Relaxed structures: I4/mmm Ba2ZrS4(001) on F-43m AlP(100)

5 cells of Ba2ZrS4(001) on 8 of AlP(100), with [120] along [001]; the film is strained by −1.5% and −1.5% in the plane and +0.9% along its normal. The learned potential PET-MAD placed the film on the substrate, for up to three pairs of terminations. DFT then relaxed up to 6 Å on each side of the interface, with the rest of the substrate held and the rest of the film rigid, and the same atoms of each slab alone.

The interface (56 Al, 30 Ba, 56 P, 60 S and 15 Zr atoms), relaxed in r2SCAN+rVV10:
217
Lattice="7.7267 7.7267 0 -7.7267 7.7267 0 0 0 53.76" pbc="T T F"
Al 1.935 1.935 6.697
P -1.929 3.616 6.669
P 1.932 4.116 6.67
Al -1.928 5.798 6.697
Al 5.799 5.798 6.697
P -5.792 7.479 6.669
P 1.934 7.479 6.669
P -1.931 7.98 6.67
P 5.796 7.98 6.67
Al 1.935 9.661 6.697
P -1.929 11.343 6.669
P 1.932 11.843 6.67
Al 0.001 0 8.077
Al -3.862 3.863 8.077
Al 0 3.86 8.08
Al 3.865 3.863 8.077
Al -3.864 7.724 8.08
Al 0.001 7.727 8.077
Al 3.863 7.724 8.08
Al 0 11.587 8.08
P 0.017 1.929 9.47
P -3.846 5.792 9.47
P -0.017 5.794 9.468
P 3.881 5.792 9.47
P -3.88 9.657 9.468
P 0.017 9.656 9.47
P 3.847 9.657 9.468
P -0.017 13.521 9.468
Al -1.932 1.931 10.82
Al -5.795 5.794 10.82
Al -1.929 5.796 10.845
Al 1.932 5.794 10.82
Al -5.792 9.659 10.845
Al -1.932 9.657 10.82
Al 1.934 9.659 10.845
Al -1.929 13.522 10.845
P -1.932 3.863 12.197
P 1.932 3.863 12.197
P -5.795 7.727 12.197
P -1.932 7.727 12.197
P 1.932 7.727 12.197
P 5.795 7.727 12.197
P -1.932 11.59 12.197
P 1.932 11.59 12.197
Al 0 0 13.563
Al -3.863 3.863 13.563
Al 0 3.863 13.563
Al 3.863 3.863 13.563
Al -3.863 7.727 13.563
Al 0 7.727 13.563
Al 3.863 7.727 13.563
Al 0 11.59 13.563
P 0 1.932 14.929
P -3.863 5.795 14.929
P 0 5.795 14.929
P 3.863 5.795 14.929
P -3.863 9.658 14.929
P 0 9.658 14.929
P 3.863 9.658 14.929
P 0 13.522 14.929
Al -1.932 1.932 16.295
Al 1.932 1.932 16.295
Al -5.795 5.795 16.295
Al -1.932 5.795 16.295
Al 1.932 5.795 16.295
Al 5.795 5.795 16.295
Al -1.932 9.658 16.295
Al 1.932 9.658 16.295
P -1.932 3.863 17.661
P 1.932 3.863 17.661
P -5.795 7.727 17.661
P -1.932 7.727 17.661
P 1.932 7.727 17.661
P 5.795 7.727 17.661
P -1.932 11.59 17.661
P 1.932 11.59 17.661
Al 0 0 19.015
Al -3.863 3.863 19.022
Al -0.002 3.936 19.021
Al 3.863 3.864 19.036
Al 3.869 7.686 19.036
Al -3.869 7.768 19.036
Al 0.002 11.518 19.021
Al 0 7.727 19.051
P 0.018 1.985 20.305
P -0.02 13.468 20.305
P -3.911 5.819 20.362
P 3.868 5.76 20.443
P 3.911 9.635 20.363
P -3.869 9.694 20.443
P -0.008 5.831 20.472
P 0.007 9.623 20.472
Al -1.849 1.906 21.707
Al 1.849 13.548 21.705
Al 1.865 2.075 21.752
Al -2.032 5.761 21.768
Al 2.03 9.694 21.768
Al -1.868 13.379 21.753
Al 1.965 5.856 21.857
Al -1.966 9.598 21.857
P 6.179 7.625 22.994
P -6.184 7.829 22.991
P -2.205 3.787 23.126
P 2.205 11.668 23.125
P 1.909 3.955 23.294
P -1.952 7.643 23.278
P 1.948 7.813 23.277
P -1.911 11.498 23.296
Al -4.169 7.412 23.844
Al 4.164 8.049 23.844
Al -0.229 4.529 23.903
Al 0.229 10.931 23.904
Ba 1.197 2.111 26.005
Ba -3.865 3.871 26.034
S -0.632 5.365 25.977
S -4.822 6.989 25.99
S 4.815 8.483 25.988
S 0.633 10.095 25.978
Ba -1.208 13.366 25.995
S 3.858 3.875 26.17
Ba 2.128 6.832 26.416
Ba -2.138 8.648 26.411
S -0.004 0.007 28.233
S -1.52 3.062 28.442
S 1.516 12.407 28.441
Zr 3.859 3.873 28.618
S 4.654 6.204 28.647
S -0.007 7.736 28.583
S -4.661 9.268 28.647
S 1.535 4.639 28.741
Zr -0.775 5.374 28.693
S -3.073 6.149 28.698
Zr -5.388 6.954 28.683
Zr 5.38 8.517 28.685
S 3.065 9.32 28.699
Zr 0.767 10.097 28.694
S -1.542 10.835 28.737
Ba 0.769 2.327 30.888
Ba -3.867 3.873 30.888
Ba 2.314 6.963 30.888
Ba -2.322 8.509 30.888
Ba -0.776 13.145 30.888
S 3.86 3.872 31.214
S -0.776 5.417 31.214
S -5.412 6.962 31.214
S 5.405 8.508 31.214
S 0.769 10.053 31.214
S 0.769 2.326 33.973
S -3.867 3.871 33.973
S 2.315 6.962 33.973
S -2.321 8.507 33.973
S -0.776 13.143 33.973
Ba 3.86 3.871 34.297
Ba -0.776 5.417 34.297
Ba -5.412 6.962 34.297
Ba 5.405 8.507 34.297
Ba 0.769 10.053 34.297
S 0.001 0.007 36.568
Zr 0.767 2.327 36.572
S -1.551 3.1 36.572
Zr -3.869 3.873 36.572
S 1.546 4.643 36.568
S -3.09 6.189 36.568
S 4.631 6.191 36.572
Zr 2.312 6.963 36.572
S -0.005 7.736 36.572
Zr -2.324 8.509 36.572
S -4.641 9.281 36.572
S 3.091 9.279 36.568
S -1.545 10.825 36.568
S 1.54 12.372 36.572
Zr -0.779 13.145 36.572
Ba 3.86 3.872 38.844
Ba -0.776 5.418 38.844
Ba -5.412 6.963 38.844
Ba 5.405 8.508 38.844
Ba 0.769 10.054 38.844
S 0.769 2.326 39.17
S -3.867 3.872 39.17
S 2.315 6.962 39.17
S -2.321 8.508 39.17
S -0.776 13.144 39.17
S 3.86 3.871 41.929
S -0.776 5.417 41.929
S -5.412 6.962 41.929
S 5.405 8.507 41.929
S 0.769 10.053 41.929
Ba 0.769 2.326 42.253
Ba -3.867 3.871 42.253
Ba 2.315 6.962 42.253
Ba -2.321 8.507 42.253
Ba -0.776 13.143 42.253
S -0.005 0.004 44.521
S -1.548 3.096 44.519
S 1.54 4.64 44.521
S -3.096 6.186 44.521
S 4.634 6.187 44.519
S -0.002 7.732 44.519
S -4.638 9.278 44.519
S 3.086 9.276 44.521
S -1.55 10.822 44.521
S 1.543 12.368 44.519
Zr 3.859 3.871 44.557
Zr -0.777 5.416 44.557
Zr -5.413 6.961 44.557
Zr 5.405 8.507 44.557
Zr 0.769 10.052 44.557
Ba 0.771 2.326 46.694
Ba -3.865 3.871 46.694
Ba 2.317 6.962 46.694
Ba -2.319 8.507 46.694
Ba -0.774 13.143 46.694
S 3.862 3.867 47.112
S -0.774 5.413 47.112
S -5.41 6.958 47.112
S 5.407 8.503 47.112
S 0.771 10.049 47.112

The strained slab of I4/mmm Ba2ZrS4(001) alone (30 Ba, 60 S and 15 Zr atoms), relaxed in r2SCAN+rVV10:
105
Lattice="7.7267 7.7267 0 -7.7267 7.7267 0 0 0 34.56" pbc="T T F"
S 3.858 3.873 6.723
S -0.778 5.418 6.723
S -5.414 6.964 6.723
S 5.404 8.509 6.723
S 0.767 10.054 6.723
Ba 0.766 2.33 7.13
Ba -3.87 3.875 7.13
Ba 2.311 6.966 7.13
Ba -2.325 8.511 7.13
Ba -0.779 13.147 7.13
S -0.007 0.011 9.326
S -1.55 3.101 9.327
Zr 3.855 3.874 9.282
S 1.538 4.647 9.326
Zr -0.781 5.42 9.282
S -3.098 6.193 9.326
S 4.632 6.191 9.327
Zr -5.417 6.965 9.282
S -0.004 7.737 9.327
Zr 5.4 8.51 9.282
S -4.64 9.282 9.327
S 3.083 9.283 9.326
Zr 0.764 10.056 9.282
S -1.552 10.829 9.326
S 1.541 12.373 9.327
Ba 0.766 2.33 11.597
Ba -3.87 3.875 11.597
Ba 2.312 6.966 11.597
Ba -2.324 8.511 11.597
Ba -0.779 13.147 11.597
S 3.857 3.874 11.923
S -0.779 5.42 11.923
S -5.415 6.965 11.923
S 5.403 8.51 11.923
S 0.767 10.056 11.923
S 0.767 2.328 14.682
S -3.869 3.874 14.682
S 2.312 6.964 14.682
S -2.324 8.51 14.682
S -0.779 13.146 14.682
Ba 3.858 3.874 15.007
Ba -0.778 5.419 15.007
Ba -5.415 6.965 15.007
Ba 5.403 8.51 15.007
Ba 0.767 10.055 15.007
S -0.002 0.01 17.277
Zr 0.764 2.33 17.281
S -1.553 3.103 17.281
Zr -3.872 3.875 17.281
S 1.543 4.646 17.277
S -3.093 6.191 17.277
S 4.628 6.193 17.281
Zr 2.309 6.966 17.281
S -0.008 7.739 17.281
Zr -2.327 8.511 17.281
S -4.644 9.284 17.281
S 3.089 9.282 17.277
S -1.547 10.827 17.277
S 1.537 12.375 17.281
Zr -0.781 13.147 17.281
Ba 3.857 3.875 19.553
Ba -0.779 5.42 19.553
Ba -5.415 6.966 19.553
Ba 5.402 8.511 19.553
Ba 0.766 10.056 19.553
S 0.767 2.329 19.879
S -3.869 3.874 19.879
S 2.312 6.965 19.879
S -2.324 8.51 19.879
S -0.779 13.146 19.879
S 3.857 3.874 22.638
S -0.779 5.419 22.638
S -5.415 6.964 22.638
S 5.403 8.51 22.638
S 0.767 10.055 22.638
Ba 0.767 2.329 22.962
Ba -3.869 3.874 22.962
Ba 2.312 6.965 22.962
Ba -2.324 8.51 22.962
Ba -0.778 13.146 22.962
S -0.007 0.007 25.23
S -1.55 3.099 25.228
S 1.538 4.643 25.23
S -3.098 6.188 25.23
S 4.631 6.189 25.228
S -0.005 7.735 25.228
S -4.641 9.28 25.228
S 3.083 9.279 25.23
S -1.553 10.824 25.23
S 1.541 12.371 25.228
Zr 3.857 3.873 25.267
Zr -0.779 5.419 25.267
Zr -5.415 6.964 25.267
Zr 5.402 8.509 25.267
Zr 0.766 10.055 25.267
Ba 0.769 2.328 27.403
Ba -3.867 3.874 27.403
Ba 2.314 6.964 27.403
Ba -2.322 8.51 27.403
Ba -0.777 13.146 27.403
S 3.859 3.87 27.821
S -0.777 5.415 27.821
S -5.413 6.96 27.821
S 5.405 8.506 27.821
S 0.769 10.051 27.821

The interface (56 Al, 30 Ba, 56 P, 60 S and 15 Zr atoms), relaxed in r2SCAN+rVV10:
217
Lattice="7.7267 7.7267 0 -7.7267 7.7267 0 0 0 56" pbc="T T F"
P -1.93 3.85 6.507
P -5.793 7.714 6.507
P 1.934 7.714 6.507
P -1.929 11.577 6.507
Al -3.37 3.862 8.199
Al -0.495 3.865 8.203
Al -7.234 7.725 8.199
Al -4.359 7.729 8.203
Al 0.493 7.725 8.199
Al 3.368 7.729 8.203
Al -3.37 11.589 8.199
Al -0.495 11.592 8.203
P 0.002 1.931 9.471
P -3.861 5.794 9.471
P -0.004 5.797 9.474
P 3.865 5.794 9.471
P -3.867 9.661 9.474
P 0.002 9.658 9.471
P 3.86 9.661 9.474
P -0.003 13.524 9.474
Al 1.933 5.763 10.85
Al -1.93 9.626 10.85
Al 5.796 9.626 10.85
Al 1.933 13.489 10.85
Al 1.932 1.963 10.854
Al -1.931 5.826 10.854
Al 5.795 5.826 10.854
Al 1.932 9.689 10.854
P -1.931 3.861 12.19
P 1.931 3.864 12.229
P -5.794 7.724 12.19
P -1.932 7.727 12.229
P 1.932 7.724 12.19
P 5.795 7.727 12.229
P -1.931 11.587 12.19
P 1.931 11.59 12.229
Al 0 0 13.571
Al -3.863 3.863 13.571
Al 0 3.863 13.571
Al 3.863 3.863 13.571
Al -3.863 7.727 13.571
Al 0 7.727 13.571
Al 3.863 7.727 13.571
Al 0 11.59 13.571
P 0 1.932 14.937
P -3.863 5.795 14.937
P 0 5.795 14.937
P 3.863 5.795 14.937
P -3.863 9.658 14.937
P 0 9.658 14.937
P 3.863 9.658 14.937
P 0 13.522 14.937
Al -1.932 1.932 16.303
Al 1.932 1.932 16.303
Al -5.795 5.795 16.303
Al -1.932 5.795 16.303
Al 1.932 5.795 16.303
Al 5.795 5.795 16.303
Al -1.932 9.658 16.303
Al 1.932 9.658 16.303
P -1.932 3.863 17.669
P 1.932 3.863 17.669
P -5.795 7.727 17.669
P -1.932 7.727 17.669
P 1.932 7.727 17.669
P 5.795 7.727 17.669
P -1.932 11.59 17.669
P 1.932 11.59 17.669
Al 0 0 19.035
Al -3.863 3.863 19.035
Al 0 3.863 19.035
Al 3.863 3.863 19.035
Al -3.863 7.727 19.035
Al 0 7.727 19.035
Al 3.863 7.727 19.035
Al 0 11.59 19.035
P 0.028 1.936 20.399
P -3.89 5.804 20.414
P 0.023 5.808 20.404
P 3.841 5.788 20.418
P -3.861 9.661 20.395
P 0.003 9.657 20.423
P 3.833 9.658 20.385
P 0.009 13.511 20.402
Al -1.925 5.842 21.728
Al 5.782 9.667 21.692
Al -1.928 13.482 21.742
Al 1.921 5.809 21.824
Al -5.766 9.675 21.782
Al -1.941 9.665 21.778
Al 1.931 9.654 21.811
Al 1.909 13.518 21.816
P -1.905 3.891 23.021
P 5.806 7.72 23.023
P 1.939 3.868 23.212
P -1.96 7.749 23.154
P 1.98 7.747 23.235
P -5.827 7.752 23.181
P -1.956 11.572 23.173
P 1.974 11.57 23.204
Al -3.757 4.374 24.347
Al -0.083 0.498 24.364
Al -0.065 3.414 24.37
Al -3.887 7.155 24.356
Al 3.986 7.309 24.416
Al -0.018 8.279 24.358
Al 0.003 11.043 24.361
Al 3.878 4.403 24.451
P -0.654 1.955 25.948
P -3.821 5.769 26.095
P 4.142 5.873 26.129
P -0.379 9.66 26.254
S 1.119 9.568 27.74
S -0.9 5.079 28.418
S -4.285 11.1 28.407
S -5.887 6.892 28.455
S 5.198 8.29 28.472
Ba -2.802 8.093 28.616
Ba 3.853 11.284 28.624
Ba -1.128 13.126 28.613
Ba 2.091 6.498 28.658
Ba 0.529 2.054 28.873
S -1.726 10.589 30.645
S 1.316 12.017 30.743
S -0.342 7.521 30.823
S 2.761 8.949 30.834
Zr -1.012 5.139 30.92
S -3.368 5.863 30.913
S 4.373 5.878 30.949
Zr -5.698 6.653 30.93
Zr -4.108 11.263 30.899
Zr 5.136 8.222 30.962
S -1.831 2.828 31.069
S 1.315 4.386 31.084
S -4.831 8.943 31.123
S -0.295 15.134 31.119
Zr 0.507 9.767 31.18
Ba 0.502 2.033 33.261
Ba 2.047 6.669 33.261
Ba -2.589 8.214 33.261
Ba 3.592 11.305 33.261
Ba -1.044 12.85 33.261
S -1.043 5.123 33.587
S -5.679 6.668 33.587
S 5.138 8.213 33.587
S 0.502 9.758 33.587
S -4.134 11.304 33.587
S 0.502 2.031 36.346
S 2.047 6.667 36.346
S -2.589 8.213 36.346
S 3.593 11.303 36.346
S -1.043 12.849 36.346
Ba -1.043 5.122 36.67
Ba -5.679 6.667 36.67
Ba 5.138 8.213 36.67
Ba 0.502 9.758 36.67
Ba -4.134 11.303 36.67
Zr 0.499 2.033 38.945
S -1.818 2.805 38.944
S 1.279 4.349 38.941
S -3.357 5.894 38.941
S 4.363 5.896 38.944
Zr 2.045 6.669 38.945
S -0.273 7.441 38.944
Zr -2.591 8.214 38.945
S -4.909 8.987 38.944
S 2.824 8.985 38.941
S -1.812 10.53 38.941
Zr 3.59 11.305 38.945
S 1.272 12.077 38.944
Zr -1.046 12.85 38.945
S -0.267 15.166 38.941
Ba -1.044 5.123 41.217
Ba -5.68 6.669 41.217
Ba 5.138 8.214 41.217
Ba 0.502 9.759 41.217
Ba -4.134 11.304 41.217
S 0.502 2.032 41.542
S 2.047 6.668 41.542
S -2.589 8.213 41.542
S 3.593 11.304 41.542
S -1.043 12.849 41.542
S -1.043 5.122 44.302
S -5.679 6.667 44.302
S 5.138 8.213 44.302
S 0.502 9.758 44.302
S -4.134 11.303 44.302
Ba 0.502 2.031 44.626
Ba 2.047 6.667 44.626
Ba -2.589 8.213 44.626
Ba 3.593 11.303 44.626
Ba -1.043 12.849 44.626
S -1.815 2.802 46.891
S 1.273 4.346 46.894
Zr -1.044 5.122 46.93
S -3.363 5.891 46.894
S 4.367 5.892 46.891
Zr -5.68 6.667 46.93
S -0.269 7.438 46.891
Zr 5.137 8.212 46.93
S -4.905 8.983 46.891
S 2.818 8.982 46.894
Zr 0.501 9.758 46.93
S -1.818 10.527 46.894
Zr -4.135 11.303 46.93
S 1.276 12.074 46.891
S -0.272 15.163 46.894
Ba 0.504 2.031 49.066
Ba 2.049 6.667 49.066
Ba -2.587 8.212 49.066
Ba 3.595 11.303 49.066
Ba -1.041 12.848 49.066
S -1.041 5.118 49.485
S -5.678 6.663 49.485
S 5.14 8.209 49.485
S 0.504 9.754 49.485
S -4.132 11.299 49.485
